Relaxed point defects in RuMg10Zn5F32 (Pmmm)

Each is one defect in a periodic cell, named by the atoms that it adds and removes. Nearby atoms may have rearranged, and its site needn't be the most stable one. Unless it was free, the lattice is the bulk crystal's, which may come from another functional.

One interstitial H atom (F96HMg30Ru3Zn15, charge +1), loosely relaxed in r2SCAN:
145
Lattice="0 0 9.2504 13.1756 0 0 0 13.2241 0" pbc="T T T"
F 8.549 0 0.002
F 5.317 3.284 -0.001
F 7.859 3.275 0.004
Zn 9.88 3.312 0.002
F 11.924 3.305 0.028
F 4.548 6.613 0.001
Zn 6.587 6.613 0
F 8.627 6.612 0
F 11.191 6.614 0.002
Zn 9.879 9.914 0.002
F 11.923 9.921 0.029
F 7.858 9.951 0.004
Ru 0.014 13.223 0.056
Mg 3.367 0.001 1.542
Mg 9.783 0 1.542
H 12.403 0.001 1.542
F 6.572 1.285 1.542
F 0.391 1.472 1.542
F 3.298 1.968 1.541
F 9.913 1.954 1.541
Mg 6.586 3.283 1.542
Mg 0.043 3.429 1.542
F 3.278 4.638 1.542
F 9.895 4.632 1.542
F 6.589 5.27 1.542
F 0.001 5.354 1.541
Mg 3.272 6.613 1.542
Mg 9.899 6.613 1.542
F 0.002 7.873 1.543
F 6.588 7.955 1.542
F 3.276 8.588 1.542
F 9.894 8.593 1.542
Mg 0.042 9.799 1.543
Mg 6.585 9.942 1.542
F 3.298 11.258 1.542
F 9.913 11.272 1.542
F 0.389 11.756 1.543
F 6.57 11.94 1.541
Ru 0.013 -0.001 3.032
F 2.038 0.002 3.086
F 4.59 0.002 3.092
Mg 6.57 0 3.085
F 8.549 0 3.082
F 11.1 0.002 3.131
Zn 3.302 3.318 3.086
F 5.317 3.284 3.085
F 7.859 3.275 3.08
Zn 9.879 3.311 3.082
F 11.923 3.305 3.055
F 1.274 3.379 3.115
Mg -0.001 6.614 3.092
F 1.983 6.613 3.09
F 4.548 6.613 3.083
Zn 6.587 6.613 3.084
F 8.627 6.612 3.084
F 11.191 6.614 3.082
F 1.273 9.849 3.116
Zn 3.302 9.908 3.086
F 5.316 9.94 3.085
Zn 9.879 9.914 3.082
F 11.923 9.92 3.056
F 7.858 9.95 3.079
F 13.078 1.357 4.544
F 13.076 11.87 4.544
Mg 3.345 0.001 4.639
Mg 9.779 0 4.638
F 6.576 1.287 4.624
F 3.272 1.965 4.621
F 9.866 1.97 4.621
Mg 6.586 3.282 4.625
Mg 13.161 3.385 4.622
F 3.287 4.636 4.635
F 9.908 4.633 4.623
F 6.59 5.269 4.625
F 13.161 5.335 4.631
Mg 3.277 6.613 4.628
Mg 9.901 6.613 4.625
F 13.163 7.892 4.632
F 6.589 7.956 4.625
F 3.285 8.59 4.636
F 9.906 8.592 4.623
Mg 13.161 9.842 4.623
Mg 6.585 9.943 4.625
F 3.271 11.261 4.621
F 9.866 11.255 4.621
F 6.574 11.938 4.623
F 2.044 0.001 6.167
F 4.596 0.001 6.167
Mg 6.565 0 6.167
F 8.528 0 6.167
F 11.048 0.001 6.168
Ru 13.117 0.001 6.161
F 1.244 3.281 6.167
Zn 3.291 3.307 6.167
F 5.313 3.273 6.167
F 7.854 3.284 6.167
Zn 9.87 3.309 6.167
F 11.906 3.305 6.167
F 1.979 6.612 6.167
F 4.552 6.614 6.167
Zn 6.588 6.613 6.167
F 8.627 6.612 6.167
F 11.187 6.614 6.167
Mg 13.17 6.614 6.167
F 1.243 9.948 6.168
Zn 3.29 9.92 6.167
F 7.853 9.941 6.167
Zn 9.869 9.917 6.167
F 11.906 9.922 6.168
F 5.312 9.951 6.167
Mg 3.346 0.001 7.694
Mg 9.778 0 7.696
F 6.576 1.287 7.711
F 3.272 1.965 7.713
F 9.866 1.97 7.713
Mg 6.586 3.282 7.709
Mg 13.161 3.385 7.711
F 3.287 4.636 7.699
F 9.908 4.633 7.711
F 6.59 5.269 7.709
F 13.161 5.334 7.702
Mg 3.277 6.613 7.706
Mg 9.901 6.613 7.709
F 13.163 7.892 7.704
F 6.589 7.956 7.71
F 3.285 8.59 7.699
F 9.906 8.592 7.711
Mg 13.16 9.843 7.712
Mg 6.585 9.943 7.708
F 3.271 11.261 7.714
F 9.866 11.255 7.713
F 6.574 11.938 7.71
F 13.077 1.355 7.789
F 13.076 11.872 7.789
F 2.04 0.002 9.247
F 4.589 0.001 9.242
Mg 6.57 0 9.249
F 11.1 0.001 9.203
Zn 3.303 3.318 9.248
F 1.273 3.378 9.218
Mg 0 6.614 9.242
F 1.983 6.612 9.245
F 1.273 9.849 9.219
Zn 3.302 9.907 9.249
F 5.316 9.94 9.249

One interstitial H atom (F96HMg30Ru3Zn15, charge -1, atomic moments summing to 1.9 μB), loosely relaxed in r2SCAN:
145
Lattice="0 0 9.2504 13.1756 0 0 0 13.2241 0" pbc="T T T"
Zn 3.278 3.293 0.005
Zn 9.863 3.285 0.008
F 1.251 3.409 0.045
F 2 6.594 0
F 4.56 6.584 0.004
Zn 6.591 6.584 0
F 8.62 6.584 0.01
Zn 9.896 9.899 0.004
F 11.165 13.164 0.027
Ru 0.089 13.18 0.192
F 0.049 11.583 1.415
F 6.589 1.267 1.538
F 3.422 1.951 1.538
F 9.467 1.985 1.525
Mg 6.598 3.255 1.543
F 3.318 4.626 1.539
F 9.885 4.621 1.548
F 6.576 5.25 1.542
F 13.167 5.36 1.543
Mg 3.279 6.591 1.546
Mg 9.911 6.593 1.549
F 0.007 7.818 1.549
F 6.59 7.932 1.541
F 3.33 8.552 1.541
F 9.873 8.559 1.546
Mg 0.011 9.733 1.53
Mg 6.603 9.925 1.539
F 3.368 11.21 1.526
F 9.858 11.228 1.523
F 6.596 11.917 1.538
Mg 3.405 13.186 1.528
Mg 9.907 0.026 1.588
Mg 13.034 3.433 1.597
H 1.214 1.794 1.703
F 11.812 1.862 1.767
Ru 0.209 0.75 2.287
F 2.059 13.115 2.991
Zn 3.271 3.307 3.079
F 5.31 3.27 3.088
F 7.837 3.319 3.108
Zn 9.894 3.268 3.078
F 1.27 3.561 3.147
Mg 0.004 6.585 3.122
F 2.001 6.596 3.092
F 4.559 6.583 3.086
Zn 6.591 6.586 3.084
F 8.618 6.585 3.079
F 11.186 6.593 3.101
F 1.296 9.783 3.073
F 11.911 9.796 3.074
Zn 3.297 9.892 3.079
F 5.334 9.92 3.081
F 7.868 9.918 3.078
Zn 9.911 9.923 3.078
F 11.108 13.065 3.098
F 4.629 13.195 3.09
Mg 6.611 13.205 3.085
F 8.564 13.186 3.106
F 11.867 3.708 3.271
F 0.061 1.446 4.549
F 6.597 1.276 4.617
F 3.261 1.947 4.592
F 9.911 1.947 4.609
Mg 6.585 3.266 4.625
F 6.572 5.256 4.638
Mg 3.282 6.591 4.632
Mg 9.894 6.581 4.63
F 0.006 7.903 4.624
F 6.591 7.936 4.618
F 9.86 8.548 4.61
F 3.344 8.556 4.619
Mg 0.013 9.919 4.609
Mg 6.606 9.928 4.619
F 3.318 11.22 4.618
F 6.602 11.914 4.624
Mg 3.294 13.188 4.582
Mg 9.914 13.172 4.605
Mg 0.012 3.395 4.685
F 3.332 4.621 4.653
F 9.788 4.62 4.662
F 0.059 5.373 4.708
F 9.852 11.196 4.655
F 0.053 11.831 4.661
Ru 0.031 0.015 6.14
F 4.641 13.218 6.126
F 5.312 3.24 6.164
F 7.846 3.239 6.17
F 1.285 3.328 6.219
Zn 3.293 3.265 6.166
Zn 9.883 3.268 6.167
F 11.91 3.328 6.214
F 2.01 6.625 6.178
F 4.563 6.592 6.171
Zn 6.59 6.606 6.167
F 8.613 6.612 6.173
F 11.183 6.597 6.173
Mg 0.01 6.652 6.177
F 1.296 9.8 6.163
F 11.907 9.8 6.155
Zn 3.3 9.882 6.161
F 5.334 9.918 6.159
F 7.859 9.902 6.169
Zn 9.896 9.859 6.167
F 2.131 13.209 6.162
Mg 6.622 13.212 6.154
F 8.594 13.21 6.163
F 11.109 13.218 6.176
F 13.17 11.769 7.633
F 6.608 1.269 7.709
F 3.306 1.945 7.723
F 9.895 1.944 7.73
Mg 6.576 3.263 7.703
Mg 0.008 3.365 7.741
F 3.307 4.615 7.707
F 9.823 4.618 7.693
F 0.037 5.342 7.687
F 6.569 5.255 7.695
Mg 3.287 6.587 7.712
Mg 9.895 6.581 7.711
F 0.002 7.869 7.719
F 6.589 7.935 7.716
F 9.854 8.548 7.716
F 3.352 8.552 7.705
Mg 0.006 9.836 7.689
Mg 6.597 9.927 7.704
F 3.346 11.218 7.694
F 9.898 11.214 7.701
F 6.61 11.918 7.696
Mg 3.398 13.191 7.677
Mg 9.882 13.186 7.715
F 0.046 1.383 7.874
F 5.313 3.268 9.245
F 7.825 3.328 9.219
F 11.867 3.536 9.179
Mg 0.003 6.583 9.241
F 11.184 6.589 9.245
F 1.301 9.746 9.211
F 11.904 9.754 9.221
Zn 3.303 9.882 9.244
F 5.336 9.918 9.246
F 7.861 9.918 9.244
F 2.159 13.127 9.232
F 4.666 13.197 9.226
Mg 6.644 13.202 9.247
F 8.61 13.173 9.244

One interstitial H atom (F96HMg30Ru3Zn15, charge -3), loosely relaxed in r2SCAN:
145
Lattice="0 0 9.2504 13.1756 0 0 0 13.2241 0" pbc="T T T"
Zn 9.968 3.215 0.041
Zn 3.225 3.274 0.004
Ru 0.248 0.877 0.698
F 11.662 1.866 1.273
H 1.25 1.849 1.384
Mg 3.314 0.006 1.522
Mg 10.001 0.08 1.479
F 6.585 1.276 1.533
F 3.553 1.971 1.546
Mg 6.613 3.259 1.528
Mg 13.076 3.335 1.473
F 3.359 4.647 1.539
F 9.884 4.622 1.539
F 6.581 5.258 1.535
F 13.152 5.338 1.542
Mg 3.279 6.599 1.527
Mg 9.913 6.589 1.524
F 0.016 7.826 1.521
F 6.596 7.949 1.537
F 3.328 8.565 1.54
F 9.848 8.562 1.526
Mg 0.002 9.781 1.536
Mg 6.6 9.937 1.531
F 3.365 11.228 1.532
F 9.85 11.243 1.547
F 6.593 11.917 1.526
F 9.344 1.976 1.572
F 13.138 11.618 1.589
Ru 0.053 13.188 2.955
Zn 9.901 3.242 3.059
Zn 3.275 3.294 3.064
F 5.335 3.295 3.088
F 7.835 3.36 3.118
F 1.287 3.514 3.098
Mg 0.003 6.568 3.069
F 2.002 6.601 3.072
F 4.561 6.615 3.069
Zn 6.591 6.588 3.079
F 8.622 6.589 3.062
F 11.183 6.606 3.075
F 11.892 9.71 3.094
F 1.292 9.761 3.102
Zn 3.288 9.926 3.077
F 5.334 9.926 3.073
F 7.857 9.931 3.075
Zn 9.905 9.921 3.063
F 2.195 13.143 3.096
F 4.672 13.192 3.084
Mg 6.63 13.211 3.067
F 8.578 13.162 3.088
F 11.087 13.165 3.088
F 11.884 3.534 3.156
F 6.608 1.278 4.614
F 0.051 1.435 4.562
F 9.864 1.949 4.62
F 3.337 1.967 4.615
Mg 6.587 3.276 4.622
Mg 0.017 3.369 4.601
F 3.365 4.645 4.619
F 9.828 4.624 4.625
F 6.572 5.271 4.64
F 0.013 5.365 4.64
Mg 3.287 6.601 4.608
Mg 9.895 6.578 4.607
F 0.015 7.863 4.585
F 6.595 7.953 4.607
F 9.828 8.543 4.595
F 3.345 8.564 4.606
Mg 13.17 9.823 4.626
Mg 6.594 9.938 4.613
F 3.367 11.22 4.641
F 9.865 11.199 4.638
F 6.598 11.921 4.627
Mg 3.371 13.208 4.622
Mg 9.871 13.182 4.605
F 13.053 11.683 4.787
F 1.309 3.434 6.111
F 11.907 3.392 6.126
F 2.012 6.633 6.144
F 11.175 6.625 6.146
Mg 0.005 6.669 6.138
F 2.135 13.198 6.149
F 11.074 13.218 6.149
Ru 0.009 0.009 6.166
Mg 6.607 -0.001 6.163
Zn 3.304 3.295 6.162
F 5.336 3.25 6.159
F 7.85 3.255 6.158
Zn 9.895 3.286 6.171
F 4.563 6.635 6.151
Zn 6.59 6.624 6.164
F 8.618 6.615 6.151
F 11.89 9.693 6.177
F 1.295 9.75 6.157
Zn 9.895 9.844 6.157
Zn 3.294 9.883 6.165
F 5.337 9.913 6.161
F 7.849 9.905 6.152
F 4.642 13.219 6.175
F 8.567 13.203 6.156
F 0.102 1.51 7.627
F 0.018 5.408 7.589
F 0.028 11.776 7.638
F 6.599 1.282 7.704
F 9.888 1.949 7.716
F 3.31 1.959 7.701
Mg 6.592 3.278 7.708
Mg 0.034 3.418 7.662
F 3.414 4.646 7.666
F 9.788 4.627 7.678
F 6.576 5.27 7.685
Mg 3.284 6.593 7.695
Mg 9.898 6.576 7.699
F 0.019 7.893 7.711
F 6.598 7.954 7.713
F 9.826 8.543 7.724
F 3.345 8.558 7.71
Mg 0.006 9.896 7.71
Mg 6.602 9.939 7.702
F 3.344 11.218 7.692
F 9.823 11.187 7.651
F 6.593 11.92 7.692
Mg 3.296 13.201 7.718
Mg 9.896 13.174 7.707
F 1.324 3.791 9.106
F 11.879 3.768 9.052
F 5.322 3.289 9.233
F 7.854 3.337 9.21
Mg 0.007 6.553 9.211
F 2.005 6.615 9.234
F 4.562 6.617 9.242
Zn 6.591 6.59 9.248
F 8.621 6.59 9.248
F 11.186 6.612 9.229
F 11.896 9.75 9.235
F 1.294 9.769 9.243
Zn 3.287 9.912 9.248
F 5.334 9.921 9.24
F 7.861 9.933 9.243
Zn 9.912 9.95 9.249
F 11.088 13.033 9.17
F 2.097 13.136 9.244
F 4.636 13.194 9.225
Mg 6.608 13.217 9.243
F 8.558 13.185 9.215

One interstitial H atom (F96HMg30Ru3Zn15, charge -2, atomic moments summing to 1 μB), loosely relaxed in r2SCAN:
145
Lattice="0 0 9.2504 13.1756 0 0 0 13.2241 0" pbc="T T T"
Zn 3.28 3.288 0.004
Zn 9.886 3.255 0.008
Mg 0.004 6.564 -0.001
F 2.004 6.593 0.001
F 4.566 6.597 0.004
Zn 6.591 6.581 0
F 8.618 6.581 0.011
Zn 9.903 9.909 0.008
F 11.121 13.14 0.007
Mg 6.633 13.201 -0.001
Ru 0.069 13.139 0.154
F 6.585 1.267 1.536
F 3.485 1.963 1.53
F 9.39 1.976 1.508
Mg 6.614 3.251 1.543
F 3.35 4.637 1.531
F 9.884 4.612 1.54
F 6.581 5.251 1.542
F 13.163 5.339 1.539
Mg 3.28 6.593 1.546
Mg 9.913 6.582 1.548
F 0.007 7.819 1.547
F 6.593 7.933 1.54
F 3.339 8.555 1.537
F 9.861 8.552 1.542
Mg 0.008 9.761 1.539
Mg 6.601 9.926 1.54
F 3.368 11.213 1.537
F 9.846 11.225 1.53
F 0.04 11.603 1.529
F 6.591 11.91 1.538
Mg 3.347 13.206 1.528
Mg 9.948 0.045 1.589
Mg 13.068 3.366 1.605
H 1.184 1.847 1.669
F 11.712 1.87 1.79
Ru 0.216 0.844 2.335
F 2.076 13.151 3.026
Zn 9.951 3.225 3.051
Zn 3.258 3.298 3.071
F 5.321 3.28 3.086
F 7.853 3.324 3.111
Mg 0.006 6.566 3.115
F 2.007 6.604 3.091
F 4.565 6.597 3.084
Zn 6.592 6.582 3.083
F 8.616 6.583 3.076
F 11.184 6.597 3.096
F 1.302 9.741 3.084
F 11.899 9.755 3.087
Zn 3.291 9.898 3.08
F 5.335 9.913 3.082
F 7.864 9.913 3.078
Zn 9.912 9.925 3.078
F 11.083 13.047 3.128
F 4.629 13.189 3.084
Mg 6.604 13.205 3.079
F 8.553 13.179 3.106
F 1.319 3.701 3.198
F 11.88 3.748 3.274
F 6.596 1.273 4.616
F 0.041 1.495 4.628
F 9.895 1.944 4.61
F 3.292 1.957 4.601
Mg 6.594 3.264 4.617
F 9.787 4.615 4.649
F 6.576 5.26 4.64
Mg 3.285 6.589 4.631
Mg 9.897 6.57 4.626
F 0.005 7.891 4.621
F 6.595 7.937 4.616
F 9.839 8.537 4.608
F 3.358 8.552 4.618
Mg 0.011 9.9 4.611
Mg 6.605 9.928 4.62
F 3.329 11.215 4.623
F 6.595 11.91 4.625
Mg 3.286 13.195 4.58
Mg 9.899 13.166 4.612
Mg 0.028 3.412 4.675
F 3.39 4.634 4.66
F 0.041 5.394 4.724
F 9.829 11.181 4.663
F 0.052 11.789 4.664
Ru 0.023 0.011 6.129
F 4.638 13.213 6.13
F 5.326 3.242 6.161
F 7.849 3.243 6.168
Zn 3.298 3.272 6.164
Zn 9.891 3.273 6.16
F 1.302 3.381 6.214
F 11.905 3.374 6.206
F 2.014 6.627 6.18
F 4.568 6.612 6.173
Zn 6.591 6.608 6.166
F 8.613 6.608 6.173
F 11.175 6.607 6.176
Mg 0.007 6.658 6.186
F 1.302 9.744 6.161
F 11.899 9.742 6.155
Zn 9.897 9.845 6.168
Zn 3.296 9.876 6.161
F 5.335 9.906 6.16
F 7.854 9.894 6.171
F 2.134 13.211 6.156
Mg 6.61 13.211 6.155
F 8.576 13.2 6.168
F 11.088 13.206 6.173
F 0.005 11.717 7.548
F 6.605 1.268 7.708
F 3.325 1.95 7.714
F 9.882 1.941 7.716
Mg 0.013 3.349 7.731
Mg 6.581 3.262 7.701
F 3.349 4.626 7.703
F 9.822 4.616 7.697
F 0.026 5.348 7.684
F 6.57 5.26 7.691
Mg 3.289 6.589 7.714
Mg 9.896 6.574 7.714
F 0.003 7.863 7.736
F 6.593 7.936 7.718
F 9.842 8.541 7.726
F 3.354 8.552 7.716
Mg 0.007 9.83 7.694
Mg 6.595 9.927 7.707
F 3.362 11.208 7.684
F 9.879 11.198 7.691
F 6.598 11.913 7.694
Mg 3.378 13.191 7.681
Mg 9.881 13.177 7.719
F 0.036 1.398 7.799
F 5.328 3.279 9.24
F 7.831 3.341 9.207
F 1.282 3.475 9.244
F 11.878 3.53 9.173
F 11.182 6.588 9.247
F 1.3 9.75 9.221
F 11.902 9.753 9.228
Zn 3.294 9.902 9.248
F 5.335 9.914 9.248
F 7.859 9.916 9.245
F 2.174 13.1 9.212
F 4.665 13.191 9.229
F 8.591 13.16 9.238

One interstitial H atom (F96HMg30Ru3Zn15, atomic moments summing to 1 μB), loosely relaxed in r2SCAN:
145
Lattice="0 0 9.2504 13.1756 0 0 0 13.2241 0" pbc="T T T"
Mg 6.587 0.012 0.004
F 8.566 0.014 0.015
F 1.238 3.341 0.002
F 5.292 3.295 0.007
F 7.824 3.3 0
Zn 9.843 3.348 0.008
F 11.87 3.414 0.023
F 4.549 6.605 0.002
Zn 6.581 6.63 0
F 8.615 6.639 -0.001
F 11.174 6.615 0.004
Zn 9.91 9.937 0.007
F 7.877 9.961 0
Ru 0.066 13.174 0.037
F 11.129 13.17 0.04
F 0.785 11.485 0.93
F 6.569 1.301 1.545
F 13.129 1.438 1.499
F 3.282 1.967 1.548
F 9.842 1.997 1.53
Mg 6.561 3.295 1.545
F 3.264 4.637 1.536
F 6.58 5.284 1.542
F 13.168 5.356 1.54
Mg 3.267 6.608 1.538
Mg 9.889 6.629 1.543
F 13.149 7.864 1.548
F 6.586 7.969 1.543
F 9.891 8.602 1.538
Mg 0.102 9.798 1.487
Mg 6.6 9.958 1.539
F 3.397 11.23 1.517
F 6.584 11.948 1.542
Mg 3.316 13.201 1.524
Mg 9.82 0.024 1.564
Mg 13.147 3.415 1.551
F 9.847 4.659 1.561
F 3.335 8.573 1.557
F 9.896 11.278 1.563
H 12.533 12.066 2.217
Ru 13.051 0.035 3.022
F 11.946 9.879 3.034
F 2 13.17 3.031
F 4.575 0.008 3.079
Mg 6.554 0.012 3.084
F 8.524 0.01 3.092
Zn 3.27 3.31 3.078
F 5.297 3.297 3.089
F 7.832 3.295 3.081
Zn 9.858 3.311 3.093
F 1.242 3.368 3.079
F 11.885 3.355 3.101
F 1.977 6.624 3.082
F 4.545 6.595 3.083
Zn 6.578 6.628 3.084
F 8.611 6.647 3.083
F 11.174 6.619 3.087
Mg 13.163 6.627 3.085
F 1.303 9.84 3.087
Zn 3.323 9.921 3.078
Zn 9.913 9.928 3.083
F 5.344 9.955 3.091
F 7.879 9.953 3.082
F 11.001 0.218 3.154
Mg 3.282 0.004 4.598
F 6.574 1.301 4.629
F 3.258 1.975 4.615
Mg 6.573 3.294 4.627
Mg 13.166 3.408 4.648
F 3.253 4.643 4.619
F 9.847 4.66 4.621
F 6.591 5.283 4.622
F 13.169 5.355 4.616
Mg 3.266 6.619 4.622
Mg 9.881 6.63 4.622
F 13.159 7.906 4.622
F 6.583 7.97 4.628
F 3.32 8.589 4.624
F 9.901 8.608 4.627
Mg 0.012 9.883 4.597
Mg 6.608 9.959 4.624
F 3.284 11.258 4.619
F 9.898 11.286 4.617
F 0.002 11.894 4.618
F 6.594 11.951 4.623
Mg 9.764 0.036 4.664
F 0.102 1.498 4.738
F 9.79 2.011 4.664
F 1.273 9.888 6.144
F 11.92 9.925 6.144
F 4.603 13.221 6.129
F 2.075 0.013 6.18
Mg 6.571 0.009 6.169
F 8.54 0.006 6.211
F 11.067 0.037 6.181
Ru 13.158 0.047 6.198
Zn 3.27 3.321 6.161
F 5.296 3.303 6.157
F 7.826 3.305 6.182
Zn 9.849 3.346 6.181
F 1.249 3.394 6.216
F 11.873 3.398 6.177
F 1.976 6.63 6.167
F 4.549 6.582 6.153
Zn 6.58 6.622 6.166
F 8.612 6.643 6.168
F 11.167 6.6 6.153
Mg 13.157 6.614 6.151
Zn 3.307 9.925 6.163
Zn 9.893 9.947 6.166
F 5.336 9.98 6.16
F 7.872 9.961 6.168
Mg 3.38 0.008 7.682
Mg 9.844 0.021 7.741
F 6.562 1.301 7.711
F 3.325 1.986 7.686
F 9.867 1.995 7.732
Mg 6.551 3.295 7.712
Mg 13.131 3.402 7.725
F 3.282 4.642 7.716
F 9.845 4.669 7.717
F 6.574 5.284 7.712
F 13.162 5.352 7.708
Mg 3.279 6.612 7.702
Mg 9.894 6.64 7.707
F 13.075 7.863 7.659
F 6.59 7.969 7.703
F 3.407 8.572 7.659
F 9.901 8.61 7.705
Mg 0.017 9.816 7.693
Mg 6.597 9.957 7.71
F 3.27 11.254 7.721
F 9.891 11.27 7.717
F 0.013 11.808 7.722
F 6.582 11.949 7.713
F 12.982 1.431 7.801
F 1.341 9.44 9.113
F 4.618 0.005 9.245
F 2.118 0.137 9.189
Zn 3.266 3.299 9.248
F 1.982 6.61 9.238
Mg 13.168 6.632 9.236
Zn 3.297 9.88 9.239
F 5.335 9.939 9.245
F 11.938 9.88 9.248
